Relaxed structures from a DFT study of the aqueous equilibrium [Fe(H2O)6]³⁺ + C5H5N ⇌ [Fe(C5H5N)(H2O)5]³⁺ + H2O; ligand, in any protonation state: pyridine

They can include metastable forms and fragments. Learned potentials proposed many of the starting structures.

A dissolved species (5 C, 1 Fe, 15 H, 1 N and 5 O atoms, charge +3, sextet), relaxed in B3LYP-D4 in a continuum of water:
27
pbc="F F F"
Fe 0.321 0.648 -0.863
C 0.509 -0.722 1.79
C 0.119 -1.498 2.875
C -1.147 -2.088 2.864
C -1.983 -1.887 1.762
C -1.527 -1.106 0.707
N -0.304 -0.536 0.729
H 1.486 -0.239 1.757
H 0.804 -1.63 3.714
H -1.48 -2.701 3.705
H -2.979 -2.328 1.712
H -2.143 -0.924 -0.175
O -0.553 -0.571 -2.259
O -1.404 1.74 -0.776
O 2.066 -0.416 -0.98
O 1.238 2.019 0.35
O 0.944 1.818 -2.461
H 1.023 1.412 -3.342
H -1.811 1.946 0.084
H 2.071 -1.377 -0.821
H 0.027 -1.043 -2.883
H 2.212 2.045 0.375
H 2.645 -0.248 -1.745
H 0.924 2.94 0.318
H 1.7 2.42 -2.349
H -1.305 -0.222 -2.77
H -1.454 2.548 -1.318

A dissolved species (5 C, 1 Fe, 17 H, 1 N and 6 O atoms, charge +3, sextet), relaxed in B3LYP-D4 in a continuum of water:
30
pbc="F F F"
Fe 0.949 -0.155 0.427
C -1.567 1.382 -0.049
C -2.818 1.705 -0.56
C -3.405 0.851 -1.497
C -2.72 -0.302 -1.889
C -1.474 -0.565 -1.332
N -0.91 0.268 -0.434
H -1.071 2.02 0.684
H -3.317 2.614 -0.223
H -4.387 1.081 -1.917
H -3.141 -0.997 -2.616
H -0.907 -1.457 -1.601
O 1.679 1.738 -0.28
O 1.798 -0.397 -1.604
O 0.943 1.214 2.065
O -0.32 -0.983 2.012
O 0.823 -2.249 -0.003
O 2.847 -0.658 1.107
H 1.2 2.544 -0.021
H 1.741 1.743 -1.251
H 2.726 -0.691 -1.595
H 1.341 -0.978 -2.236
H 1.749 1.732 2.237
H 0.647 0.858 2.919
H 0.144 -1.53 2.67
H -1.076 -1.516 1.71
H 1.524 -2.636 -0.555
H 0.703 -2.855 0.748
H 3.216 -0.183 1.871
H 3.083 -1.596 1.21

A dissolved species (5 C, 1 Fe, 15 H, 1 N and 5 O atoms, charge +3, sextet), relaxed in B3LYP-D4 in a continuum of water:
27
pbc="F F F"
Fe -0.967 -0.493 0.287
C 1.236 1.532 0.347
C 2.44 2.143 0.017
C 3.252 1.553 -0.956
C 2.83 0.371 -1.571
C 1.611 -0.182 -1.198
N 0.835 0.392 -0.255
H 0.573 1.954 1.103
H 2.73 3.065 0.521
H 4.205 2.011 -1.232
H 3.433 -0.122 -2.334
H 1.24 -1.1 -1.655
O -1.399 -1.078 -1.624
O -1.944 1.28 0.014
O -0.05 -2.299 0.588
O -0.718 -0.057 2.273
O -2.772 -1.369 0.83
H -2.145 -0.65 -2.08
H -1.446 -2.031 -1.818
H -2.918 1.265 0.025
H -1.671 1.904 -0.682
H 0.843 -2.333 0.975
H -0.577 -2.997 1.017
H -0.657 -0.8 2.899
H -1.289 0.619 2.678
H -3.198 -1.107 1.665
H -3.475 -1.47 0.165

A dissolved species (5 C, 1 Fe, 17 H, 1 N and 6 O atoms, charge +3, sextet), relaxed in B3LYP-D4 in a continuum of water:
30
pbc="F F F"
Fe -0.328 -0.769 0.689
C 1.184 1.663 -0.292
C 1.627 2.625 -1.193
C 1.202 2.555 -2.521
C 0.346 1.519 -2.906
C -0.054 0.59 -1.953
N 0.361 0.664 -0.671
H 1.49 1.687 0.754
H 2.294 3.415 -0.847
H 1.533 3.299 -3.249
H -0.012 1.424 -3.932
H -0.718 -0.236 -2.21
O 0.651 -2.275 -0.49
O -2.088 0.555 0.757
O -1.814 -1.739 -0.505
O -0.175 0.517 2.392
O -0.919 -2.125 2.143
O 1.697 -1.146 1.507
H 0.54 -2.28 -1.456
H 1.607 -2.271 -0.311
H -2.484 0.784 -0.102
H -2.819 0.224 1.307
H -2.746 -1.615 -0.259
H -1.693 -2.694 -0.645
H 0.691 0.752 2.764
H -0.686 1.34 2.308
H -1.621 -2.767 1.941
H -1.076 -1.794 3.044
H 2.321 -0.399 1.522
H 1.689 -1.502 2.413

A dissolved species (5 C, 1 Fe, 15 H, 1 N and 5 O atoms, charge +3, sextet), relaxed in B3LYP-D4 in a continuum of water:
27
pbc="F F F"
Fe 0.537 0.802 0.587
C -0.904 -0.461 -1.716
C -1.59 -1.432 -2.435
C -1.857 -2.662 -1.827
C -1.424 -2.882 -0.516
C -0.738 -1.869 0.143
N -0.487 -0.683 -0.451
H -0.675 0.513 -2.149
H -1.909 -1.218 -3.456
H -2.396 -3.441 -2.37
H -1.611 -3.826 -0.004
H -0.378 -1.998 1.165
O 1.795 -0.529 1.5
O -0.608 2.304 -0.214
O 1.841 0.976 -0.981
O -0.744 0.652 2.17
O 1.568 2.295 1.595
H 2.479 2.127 1.892
H -1.691 0.471 2.028
H -1.113 2.869 0.398
H 2.735 -0.523 1.244
H 2.122 0.187 -1.48
H -0.68 1.322 2.874
H 1.534 3.208 1.26
H 2.631 1.532 -0.854
H -0.196 2.89 -0.874
H 1.757 -0.622 2.469

A dissolved species (5 C, 1 Fe, 17 H, 1 N and 6 O atoms, charge +3, sextet), relaxed in B3LYP-D4 in a continuum of water:
30
pbc="F F F"
Fe 0.299 -0.943 0.214
C -0.96 1.259 -1.393
C -1.425 2.533 -1.697
C -1.265 3.554 -0.756
C -0.647 3.264 0.463
C -0.208 1.967 0.701
N -0.364 0.988 -0.214
H -1.064 0.433 -2.097
H -1.902 2.714 -2.661
H -1.619 4.565 -0.971
H -0.501 4.029 1.226
H 0.278 1.693 1.639
O 0.814 -0.682 2.259
O -1.172 -1.913 -1.018
O 2.294 -0.028 0.308
O -1.591 -1.071 1.351
O 1.011 -2.857 0.551
O 1.131 -1.081 -1.778
H 1.761 -0.591 2.459
H 0.441 -1.3 2.91
H -0.974 -2.818 -1.315
H -2.047 -1.946 -0.594
H 2.5 0.573 -0.429
H 3.018 -0.678 0.322
H -1.715 -0.379 2.024
H -1.7 -1.915 1.824
H 1.205 -3.419 -0.22
H 1.737 -2.981 1.187
H 2.045 -1.405 -1.845
H 0.619 -1.562 -2.45

A dissolved species (5 C, 1 Fe, 15 H, 1 N and 5 O atoms, charge +3, sextet), relaxed in B3LYP-D4 in a continuum of water:
27
pbc="F F F"
Fe 0.22 -1.087 0.212
C -0.646 1.262 -1.43
C -0.98 2.576 -1.732
C -0.946 3.533 -0.714
C -0.575 3.143 0.576
C -0.246 1.813 0.806
N -0.285 0.894 -0.182
H -0.662 0.482 -2.191
H -1.264 2.837 -2.752
H -1.207 4.573 -0.923
H -0.535 3.857 1.4
H 0.056 1.464 1.795
O 1.633 -0.577 1.605
O -1.133 -1.833 -1.128
O -1.18 -1.27 1.682
O 0.753 -3.065 0.564
O 1.632 -0.994 -1.268
H 2.573 -0.674 1.373
H 1.524 -0.888 2.521
H -0.81 -2.256 -1.943
H -1.864 -2.379 -0.787
H -1.554 -0.507 2.157
H -1.099 -2.002 2.319
H 0.568 -3.729 -0.122
H 1.634 -3.261 0.928
H 2.135 -0.176 -1.426
H 2.258 -1.736 -1.341

A dissolved species (5 C, 1 Fe, 15 H, 1 N and 5 O atoms, charge +3, sextet), relaxed in B3LYP-D4 in a continuum of water:
27
pbc="F F F"
Fe 0.965 -0.158 -0.562
C -1.999 -0.013 -0.126
C -3.198 0.205 0.541
C -3.165 0.633 1.87
C -1.929 0.827 2.492
C -0.768 0.585 1.768
N -0.807 0.175 0.482
H -1.977 -0.341 -1.165
H -4.141 0.041 0.016
H -4.094 0.813 2.417
H -1.856 1.16 3.528
H 0.219 0.716 2.214
O 1.462 1.819 -0.451
O 0.111 0.196 -2.386
O 2.051 -0.552 1.128
O 0.539 -2.153 -0.712
O 2.732 -0.492 -1.605
H 1.15 2.391 0.273
H 2.379 2.078 -0.653
H 0.371 0.999 -2.871
H 0.057 -0.531 -3.031
H 2.816 0.013 1.336
H 2.311 -1.474 1.307
H -0.374 -2.49 -0.689
H 1.026 -2.679 -1.372
H 3.429 -1.036 -1.199
H 2.689 -0.731 -2.548

A dissolved species with 12 outer waters (5 C, 1 Fe, 39 H, 1 N and 17 O atoms, charge +3, sextet), relaxed in B3LYP-D4 in a continuum of water:
63
pbc="F F F"
Fe -0.65 -0.311 -0.105
C -0.648 -1.573 2.658
C -1.091 -2.304 3.756
C -2.334 -2.937 3.687
C -3.09 -2.819 2.518
C -2.578 -2.074 1.46
N -1.381 -1.465 1.535
H 0.313 -1.058 2.669
H -0.466 -2.369 4.648
H -2.709 -3.517 4.533
H -4.066 -3.297 2.419
H -3.129 -1.959 0.526
O -1.546 -1.543 -1.421
O -2.439 0.753 -0.076
O 1.063 -1.352 -0.007
O 0.066 1.083 1.152
O 0.101 0.792 -1.732
H 0.401 0.201 -2.475
H -2.489 1.375 0.697
H 0.997 -2.357 -0.053
H -1.003 -2.211 -1.929
H 1.014 1.345 1.343
H 1.836 -1.075 -0.587
H -0.577 1.681 1.613
H 0.9 1.346 -1.506
H -2.228 -1.168 -2.06
H -2.551 1.304 -0.895
O -2.086 2.357 2.056
H -2.447 2.117 2.924
H -2.214 3.336 1.958
O -0.011 -3.206 -2.812
H -0.422 -3.708 -3.532
H 0.506 -2.472 -3.232
O 0.792 -3.94 -0.298
H 0.564 -3.879 -1.255
H 1.618 -4.445 -0.258
O -2.423 5.029 1.767
H -3.041 5.253 1.053
H -1.604 5.497 1.535
O 3.049 -0.605 -1.573
H 3.963 -0.933 -1.386
H 3.054 0.373 -1.475
O 2.701 4.015 3.195
H 2.621 4.858 2.72
H 1.991 4.039 3.856
O 2.403 2.031 -1.148
H 2.533 2.119 -0.173
H 2.698 2.862 -1.55
O 1.227 -0.914 -3.517
H 2.052 -0.877 -2.97
H 1.475 -0.634 -4.411
O 2.537 1.867 1.559
H 3.163 1.205 1.892
H 2.604 2.649 2.168
O -2.313 1.966 -2.473
H -2.437 2.898 -2.706
H -1.346 1.808 -2.418
O 5.532 -1.628 -1.087
H 6.248 -1.134 -1.517
H 5.776 -1.644 -0.148
O -3.243 -0.532 -3.156
H -4.172 -0.651 -2.907
H -3.063 0.429 -3.047

A dissolved species (5 C, 1 Fe, 17 H, 1 N and 6 O atoms, charge +3, sextet), relaxed in B3LYP-D4 in a continuum of water:
30
pbc="F F F"
Fe -0.185 0.123 1.038
C 0.126 -1.41 -1.501
C 0.295 -1.666 -2.856
C 0.477 -0.59 -3.729
C 0.483 0.709 -3.215
C 0.304 0.892 -1.848
N 0.132 -0.152 -1.013
H -0.018 -2.218 -0.783
H 0.283 -2.696 -3.214
H 0.614 -0.762 -4.799
H 0.621 1.578 -3.859
H 0.295 1.887 -1.404
O -0.406 0.595 3.051
O 1.621 -1.015 1.356
O -2.264 -0.24 0.432
O -1.027 2.055 0.756
O 1.451 1.615 1.132
O -0.746 -1.813 1.731
H -0.174 1.493 3.347
H -0.052 -0.023 3.714
H 2.43 -0.671 0.941
H 1.574 -1.955 1.109
H -2.543 0.251 -0.361
H -2.924 -0.024 1.115
H -0.45 2.766 1.083
H -1.921 2.226 1.098
H 1.979 1.548 1.946
H 2.094 1.626 0.401
H -0.372 -2.129 2.572
H -1.699 -2.001 1.759

A dissolved species (5 C, 1 Fe, 15 H, 1 N and 5 O atoms, charge +3, sextet), relaxed in B3LYP-D4 in a continuum of water:
27
pbc="F F F"
Fe 0.581 -0.155 0.949
C -1.563 -0.594 -1.102
C -2.303 -0.388 -2.26
C -1.929 0.642 -3.127
C -0.822 1.433 -2.808
C -0.122 1.168 -1.637
N -0.492 0.174 -0.803
H -1.819 -1.382 -0.393
H -3.16 -1.029 -2.47
H -2.495 0.828 -4.042
H -0.496 2.248 -3.456
H 0.75 1.757 -1.35
O 0.716 -2.152 0.515
O 1.648 -0.502 2.7
O 2.387 0.193 0.052
O -1.11 -0.532 2.043
O 0.484 1.823 1.448
H 1.308 -2.691 1.069
H 0.824 -2.457 -0.404
H 1.233 -1.023 3.41
H 2.577 -0.786 2.638
H 3.003 -0.554 -0.047
H 2.908 0.962 0.345
H -1.307 0.047 2.801
H -1.282 -1.448 2.327
H -0.325 2.338 1.272
H 0.805 2.079 2.331

A dissolved species (5 C, 1 Fe, 15 H, 1 N and 5 O atoms, charge +3, sextet), relaxed in B3LYP-D4 in a continuum of water:
27
pbc="F F F"
Fe -0.426 -0.454 -0.994
C 1.395 -0.15 1.371
C 1.921 0.395 2.536
C 1.313 1.526 3.086
C 0.194 2.074 2.453
C -0.283 1.475 1.294
N 0.312 0.384 0.765
H 1.838 -1.031 0.905
H 2.795 -0.066 2.997
H 1.707 1.976 4
H -0.311 2.957 2.848
H -1.155 1.867 0.768
O -2.373 -0.112 -0.466
O -1.158 -1.319 -2.735
O -0.425 1.351 -1.956
O 1.427 -0.844 -1.785
O -0.461 -2.3 -0.12
H -2.9 0.505 -1.005
H -2.941 -0.872 -0.25
H -2.052 -1.705 -2.734
H -0.582 -1.925 -3.233
H -0.483 1.333 -2.929
H 0.229 2.034 -1.72
H 1.951 -1.573 -1.407
H 2.034 -0.095 -1.924
H -0.906 -3.026 -0.594
H -0.659 -2.406 0.828

A dissolved species (5 C, 1 Fe, 15 H, 1 N and 5 O atoms, charge +3, sextet), relaxed in B3LYP-D4 in a continuum of water:
27
pbc="F F F"
Fe 0.182 -1.02 -0.452
C 0.713 1.879 0.074
C 0.557 3.144 0.628
C -0.488 3.362 1.53
C -1.345 2.304 1.848
C -1.128 1.064 1.261
N -0.116 0.862 0.39
H 1.512 1.664 -0.637
H 1.249 3.941 0.351
H -0.634 4.347 1.979
H -2.174 2.431 2.546
H -1.769 0.209 1.483
O -1.753 -1.03 -1.121
O 0.459 -2.894 -1.302
O -0.408 -2.009 1.24
O 0.833 -0.253 -2.232
O 2.119 -1.052 0.198
H -2.193 -0.203 -1.387
H 0.241 -2.576 1.693
H 2.365 -0.641 1.047
H -0.009 -3.662 -0.929
H 0.254 -0.339 -3.01
H 2.607 -1.893 0.132
H -1.256 -2.489 1.228
H 1.743 -0.445 -2.522
H 0.443 -2.988 -2.27
H -2.003 -1.713 -1.768

A dissolved species (5 C, 1 Fe, 17 H, 1 N and 6 O atoms, charge +3, sextet), relaxed in B3LYP-D4 in a continuum of water:
30
pbc="F F F"
Fe 0.739 0.129 -0.685
C -1.578 -1.228 0.637
C -2.548 -1.497 1.595
C -2.654 -0.654 2.704
C -1.782 0.431 2.819
C -0.834 0.641 1.824
N -0.741 -0.177 0.756
H -1.457 -1.86 -0.244
H -3.208 -2.356 1.465
H -3.409 -0.842 3.472
H -1.829 1.114 3.669
H -0.132 1.473 1.873
O -0.89 0.127 -2.135
O 2.071 0.6 -2.208
O 0.774 -1.796 -1.593
O 2.038 1.364 0.457
O -0.014 2.193 -0.8
O 1.857 -1.234 0.634
H -1.152 -0.728 -2.516
H -0.769 0.733 -2.886
H 2.4 1.514 -2.264
H 1.855 0.321 -3.115
H 0.883 -1.856 -2.558
H 1.384 -2.442 -1.199
H 2.028 2.31 0.234
H 2.97 1.1 0.538
H 0.331 2.666 -1.578
H -0.982 2.259 -0.868
H 2.798 -1.332 0.4
H 1.852 -0.974 1.572

A dissolved species (5 C, 1 Fe, 15 H, 1 N and 5 O atoms, charge +3, sextet), relaxed in B3LYP-D4 in a continuum of water:
27
pbc="F F F"
Fe 0.897 0.172 0.658
C -1.946 -0.386 -0.118
C -3.043 -0.59 -0.945
C -2.867 -0.52 -2.33
C -1.596 -0.244 -2.842
C -0.544 -0.045 -1.957
N -0.722 -0.116 -0.62
H -2.035 -0.435 0.968
H -4.017 -0.801 -0.502
H -3.713 -0.677 -3.003
H -1.414 -0.182 -3.915
H 0.463 0.178 -2.311
O 0.226 -1.17 2.05
O -0.046 1.685 1.663
O 2.563 0.452 1.869
O 1.92 -1.325 -0.286
O 1.75 1.554 -0.589
H 1.45 -2.1 -0.643
H -0.021 -0.846 2.934
H -1.016 1.755 1.716
H 3.058 1.289 1.818
H 2.637 1.375 -0.949
H 1.731 2.488 -0.314
H 2.736 -1.651 0.136
H 0.724 -1.999 2.171
H 2.518 0.195 2.807
H 0.308 1.943 2.533

A dissolved species (5 C, 1 Fe, 15 H, 1 N and 5 O atoms, charge +3, sextet), relaxed in B3LYP-D4 in a continuum of water:
27
pbc="F F F"
Fe -0.586 0.043 0.96
C 1.433 0.96 -1.051
C 2.153 0.994 -2.239
C 1.858 0.059 -3.235
C 0.85 -0.882 -3.008
C 0.174 -0.863 -1.794
N 0.463 0.046 -0.838
H 1.627 1.673 -0.249
H 2.931 1.746 -2.374
H 2.407 0.064 -4.179
H 0.586 -1.629 -3.758
H -0.615 -1.582 -1.57
O -0.864 -1.986 0.938
O -2.387 0.293 0.03
O -0.474 2.072 1.195
O 1.174 -0.182 1.973
O -1.597 0.029 2.779
H -1.777 -2.326 0.926
H -0.361 -2.526 1.574
H -3.197 0.062 0.52
H -2.531 0.049 -0.901
H -1.304 2.58 1.168
H 0.066 2.433 1.921
H 1.912 -0.691 1.591
H 1.128 -0.408 2.919
H -1.464 0.766 3.4
H -1.606 -0.791 3.302

A dissolved species with 12 outer waters (5 C, 1 Fe, 39 H, 1 N and 17 O atoms, charge +3, sextet), relaxed in B3LYP-D4 in a continuum of water:
63
pbc="F F F"
Fe 0.447 0.54 0.227
C 1.123 1.338 3.093
C 1.193 2.115 4.245
C 0.696 3.42 4.209
C 0.145 3.902 3.019
C 0.11 3.065 1.908
N 0.591 1.809 1.949
H 1.497 0.315 3.076
H 1.632 1.696 5.151
H 0.737 4.054 5.098
H -0.256 4.914 2.944
H -0.31 3.399 0.959
O -1.482 1.125 -0.068
O 0.425 -0.66 -1.454
O 1.097 2.144 -0.869
O 2.361 -0.075 0.607
O -0.251 -0.996 1.304
H -1.76 1.333 -1.008
H -2.147 0.48 0.309
H -0.482 -0.92 -1.799
H 0.949 -0.422 -2.264
H 0.861 2.206 -1.841
H 2.067 2.306 -0.774
H 2.587 -0.956 0.166
H 3.039 0.595 0.348
H -1.237 -1.107 1.376
H 0.252 -1.551 1.982
O -2.872 -0.835 1.057
H -3.266 -1.459 0.405
H -3.529 -0.707 1.785
O 1.474 -0.201 -3.89
H 0.863 -0.834 -4.355
H 2.375 -0.408 -4.18
O 2.364 -4.291 1.37
H 1.84 -5.077 1.141
H 3.208 -4.64 1.699
O -2.121 1.551 -2.604
H -2.817 2.18 -2.848
H -1.283 1.876 -3.017
O -1.899 -1.2 -2.583
H -2.584 -1.674 -2.057
H -2.196 -0.266 -2.663
O -3.745 -2.501 -0.966
H -3.587 -3.45 -0.839
H -4.676 -2.434 -1.233
O 3.747 2.115 -0.241
H 4.074 2.736 0.43
H 4.448 2.065 -0.91
O 2.653 -2.364 -0.614
H 1.784 -2.25 -1.04
H 2.537 -3.092 0.039
O -0.475 -1.79 -4.874
H -1.065 -1.703 -4.088
H -0.275 -2.736 -4.941
O 0.39 2.203 -3.416
H 0.843 1.393 -3.765
H 0.653 2.944 -3.983
O -4.693 -0.472 3.062
H -4.375 -0.76 3.932
H -4.938 0.459 3.19
O 1.123 -2.427 2.978
H 0.59 -2.867 3.658
H 1.552 -3.155 2.467
